Relaxed structures from a DFT study of the etch step (*Si)3SiH + HF(g) + NH3(g) → (*Si)3SiF + H2(g) + NH3(g) (HF replacing H, with NH3 as the proton's relay) on Si(111), with one H on each top Si atom

They can include metastable forms and reference structures, such as a clean host or a free molecule. Learned potentials proposed many of the starting structures, and made any amorphous part.

A slab (FH22NSi54), relaxed in r2SCAN+rVV10 with the first 27 atoms held:
78
Lattice="11.531 0 0 -5.7655 9.9861 0 0 0 27.5" pbc="T T F"
H 1.922 1.11 6
H 5.765 1.11 6
H 9.609 1.11 6
H 0 4.438 6
H 3.844 4.438 6
H 7.687 4.438 6
H -1.922 7.767 6
H 1.922 7.767 6
H 5.766 7.767 6
Si 1.922 1.11 7.496
Si 5.765 1.11 7.496
Si 9.609 1.11 7.496
Si 0 4.438 7.496
Si 3.844 4.438 7.496
Si 7.687 4.438 7.496
Si -1.922 7.767 7.496
Si 1.922 7.767 7.496
Si 5.766 7.767 7.496
Si 0 0 8.28
Si 3.844 0 8.28
Si 7.687 0 8.28
Si -1.922 3.329 8.28
Si 1.922 3.329 8.28
Si 5.766 3.329 8.28
Si -3.844 6.657 8.28
Si 0 6.657 8.28
Si 3.844 6.657 8.28
Si 3.844 -0.001 10.62
Si 1.922 3.331 10.63
Si 5.768 3.333 10.63
Si 9.608 3.327 10.628
Si 0.003 6.654 10.63
Si 3.845 6.657 10.636
Si 7.683 6.655 10.63
Si 1.928 9.984 10.63
Si 5.762 9.982 10.63
Si 0 2.216 11.41
Si 3.846 2.216 11.4
Si 7.688 2.217 11.415
Si -1.923 5.547 11.411
Si 1.925 5.548 11.431
Si 5.764 5.548 11.436
Si -3.84 8.877 11.404
Si 0 8.877 11.4
Si 3.845 8.873 11.435
Si 3.846 2.217 13.743
Si -3.846 8.873 13.748
Si 0.001 8.875 13.743
Si 0 2.209 13.76
Si 7.689 2.217 13.766
Si -1.929 5.549 13.761
Si 1.929 5.549 13.792
Si 5.764 5.555 13.796
Si 3.851 8.868 13.795
Si 1.93 1.105 14.511
Si 5.763 1.105 14.513
Si 9.609 1.108 14.534
Si -0.007 4.431 14.508
Si 3.85 4.419 14.539
Si 7.689 4.434 14.534
Si -1.919 7.772 14.511
Si 1.91 7.776 14.538
Si 5.783 7.774 14.559
H 1.934 1.11 16.009
H 5.753 1.098 16.01
H 9.614 1.127 16.029
H 3.85 4.329 16.028
H -0.038 4.413 16.008
H 7.709 4.428 16.03
H -1.912 7.774 16.009
H 1.833 7.823 16.027
H 5.866 7.821 16.044
F 3.953 6.719 17.125
H 1.678 4.711 17.47
H 3.152 6.27 17.479
H 1.047 6.138 17.932
N 1.865 5.545 18.016
H 1.942 5.264 18.986

A slab (FH22NSi54), relaxed in r2SCAN+rVV10 with the first 27 atoms held:
78
Lattice="11.531 0 0 -5.7655 9.9861 0 0 0 27.5" pbc="T T F"
H 1.922 1.11 6
H 5.765 1.11 6
H 9.609 1.11 6
H 0 4.438 6
H 3.844 4.438 6
H 7.687 4.438 6
H -1.922 7.767 6
H 1.922 7.767 6
H 5.766 7.767 6
Si 1.922 1.11 7.496
Si 5.765 1.11 7.496
Si 9.609 1.11 7.496
Si 0 4.438 7.496
Si 3.844 4.438 7.496
Si 7.687 4.438 7.496
Si -1.922 7.767 7.496
Si 1.922 7.767 7.496
Si 5.766 7.767 7.496
Si 0 0 8.28
Si 3.844 0 8.28
Si 7.687 0 8.28
Si -1.922 3.329 8.28
Si 1.922 3.329 8.28
Si 5.766 3.329 8.28
Si -3.844 6.657 8.28
Si 0 6.657 8.28
Si 3.844 6.657 8.28
Si 3.844 0.005 10.633
Si 7.687 0 10.628
Si -1.923 3.329 10.627
Si 1.929 3.324 10.632
Si 5.761 3.325 10.632
Si -3.845 6.659 10.627
Si 0 6.658 10.627
Si 3.844 6.658 10.629
Si -5.765 9.985 10.629
Si 0.001 2.22 11.408
Si 3.846 2.217 11.45
Si 7.688 2.219 11.412
Si -1.923 5.548 11.409
Si 1.922 5.546 11.409
Si 5.767 5.546 11.411
Si -3.842 8.877 11.416
Si -0.001 8.876 11.413
Si 3.843 8.876 11.416
Si 0.002 2.212 13.757
Si 3.852 2.213 13.818
Si 7.684 2.215 13.761
Si 1.928 5.548 13.758
Si 5.767 5.548 13.76
Si -1.931 5.553 13.759
Si -3.844 8.877 13.767
Si 0.001 8.88 13.762
Si 3.845 8.875 13.768
Si 1.915 1.104 14.543
Si 9.609 1.112 14.522
Si -0.004 4.439 14.497
Si 3.848 4.447 14.536
Si 7.686 4.433 14.525
Si -1.919 7.77 14.528
Si 1.919 7.766 14.522
Si 5.767 7.764 14.527
Si 5.782 1.1 14.556
H 1.858 1.081 16.035
H 5.845 1.064 16.043
H 9.616 1.117 16.019
H -0.022 4.449 15.999
H 7.69 4.437 16.021
H 3.853 4.513 16.027
H -1.918 7.762 16.024
H 1.919 7.758 16.019
H 5.761 7.756 16.024
F 4.008 2.125 17.366
H 1.259 3.492 17.378
H 3.232 2.655 17.649
N 1.991 3.527 18.08
H 2.246 4.501 18.19
H 1.586 3.216 18.956

A slab (FH22NSi54), relaxed in r2SCAN+rVV10 with the first 27 atoms held:
78
Lattice="11.531 0 0 -5.7655 9.9861 0 0 0 27.5" pbc="T T F"
H 1.922 1.11 6
H 5.765 1.11 6
H 9.609 1.11 6
H 0 4.438 6
H 3.844 4.438 6
H 7.687 4.438 6
H -1.922 7.767 6
H 1.922 7.767 6
H 5.766 7.767 6
Si 1.922 1.11 7.496
Si 5.765 1.11 7.496
Si 9.609 1.11 7.496
Si 0 4.438 7.496
Si 3.844 4.438 7.496
Si 7.687 4.438 7.496
Si -1.922 7.767 7.496
Si 1.922 7.767 7.496
Si 5.766 7.767 7.496
Si 0 0 8.28
Si 3.844 0 8.28
Si 7.687 0 8.28
Si -1.922 3.329 8.28
Si 1.922 3.329 8.28
Si 5.766 3.329 8.28
Si -3.844 6.657 8.28
Si 0 6.657 8.28
Si 3.844 6.657 8.28
Si 0 0 10.63
Si 3.845 -0.001 10.629
Si -1.92 3.328 10.629
Si 1.922 3.329 10.629
Si 5.765 3.327 10.629
Si -3.842 6.657 10.629
Si 0.001 6.658 10.629
Si 3.843 6.657 10.63
Si 1.922 9.985 10.63
Si 0.002 2.219 11.418
Si 3.844 2.217 11.416
Si 7.688 2.218 11.414
Si -1.92 5.547 11.415
Si 1.922 5.547 11.418
Si 5.767 5.547 11.413
Si -3.843 8.876 11.415
Si 0.001 8.876 11.419
Si 3.845 8.876 11.417
Si 0.004 2.22 13.769
Si 3.843 2.218 13.766
Si 7.687 2.213 13.765
Si -1.914 5.548 13.766
Si 1.924 5.546 13.768
Si 5.761 5.544 13.764
Si -3.84 8.879 13.766
Si 0.003 8.876 13.772
Si 3.841 8.877 13.769
Si 1.924 1.11 14.535
Si 5.764 1.109 14.532
Si 9.613 1.111 14.529
Si 0.005 4.437 14.537
Si 3.842 4.433 14.533
Si 7.691 4.437 14.513
Si -1.921 7.766 14.53
Si 1.924 7.763 14.535
Si 5.768 7.766 14.519
H 1.926 1.107 16.029
H 5.767 1.116 16.028
H 9.606 1.115 16.024
H 0.002 4.439 16.031
H 3.835 4.429 16.026
H 7.697 4.434 16.012
H -1.925 7.762 16.026
H 1.928 7.763 16.03
H 5.77 7.766 16.018
H 6.039 5.346 17.338
N 5.628 5.489 18.254
F 3.312 4.369 18.449
H 4.187 4.791 18.381
H 5.565 6.49 18.398
H 6.283 5.126 18.936

A slab (FH22NSi54), relaxed in r2SCAN+rVV10 with the first 27 atoms held:
78
Lattice="11.531 0 0 -5.7655 9.9861 0 0 0 27.5" pbc="T T F"
H 1.922 1.11 6
H 5.765 1.11 6
H 9.609 1.11 6
H 0 4.438 6
H 3.844 4.438 6
H 7.687 4.438 6
H -1.922 7.767 6
H 1.922 7.767 6
H 5.766 7.767 6
Si 1.922 1.11 7.496
Si 5.765 1.11 7.496
Si 9.609 1.11 7.496
Si 0 4.438 7.496
Si 3.844 4.438 7.496
Si 7.687 4.438 7.496
Si -1.922 7.767 7.496
Si 1.922 7.767 7.496
Si 5.766 7.767 7.496
Si 0 0 8.28
Si 3.844 0 8.28
Si 7.687 0 8.28
Si -1.922 3.329 8.28
Si 1.922 3.329 8.28
Si 5.766 3.329 8.28
Si -3.844 6.657 8.28
Si 0 6.657 8.28
Si 3.844 6.657 8.28
Si -0.001 0.005 10.631
Si 3.845 0.002 10.63
Si -1.917 3.327 10.629
Si 1.921 3.329 10.635
Si 5.764 3.327 10.63
Si -3.844 6.658 10.62
Si 0.004 6.653 10.629
Si 3.839 6.656 10.63
Si 1.923 9.985 10.628
Si 0.003 2.22 11.435
Si 3.843 2.219 11.428
Si 7.69 2.219 11.41
Si -1.924 5.549 11.403
Si 1.922 5.545 11.435
Si 5.767 5.549 11.402
Si -3.844 8.875 11.403
Si 0.001 8.874 11.41
Si 3.845 8.875 11.415
Si -1.919 5.546 13.746
Si 5.766 5.547 13.746
Si -3.844 8.876 13.747
Si 0.004 2.226 13.796
Si 3.839 2.221 13.786
Si 7.698 2.221 13.76
Si 1.916 5.54 13.795
Si 0.003 8.865 13.76
Si 3.845 8.875 13.767
Si 1.922 1.093 14.541
Si 5.776 1.103 14.502
Si 9.612 1.106 14.535
Si 3.856 4.446 14.54
Si 7.688 4.444 14.511
Si -1.926 7.763 14.512
Si 1.926 7.765 14.534
Si 5.771 7.763 14.515
Si -0.016 4.447 14.558
H 1.928 1.016 16.03
H 5.809 1.083 16.004
H 9.592 1.1 16.03
H 7.687 4.445 16.009
H -0.096 4.493 16.042
H 3.927 4.48 16.03
H -1.929 7.763 16.01
H 1.92 7.786 16.03
H 5.78 7.757 16.012
F 1.783 3.41 17.183
H 4.4 1.846 17.262
H 2.59 2.963 17.523
N 3.882 2.237 18.043
H 4.507 2.871 18.527
H 3.672 1.474 18.675
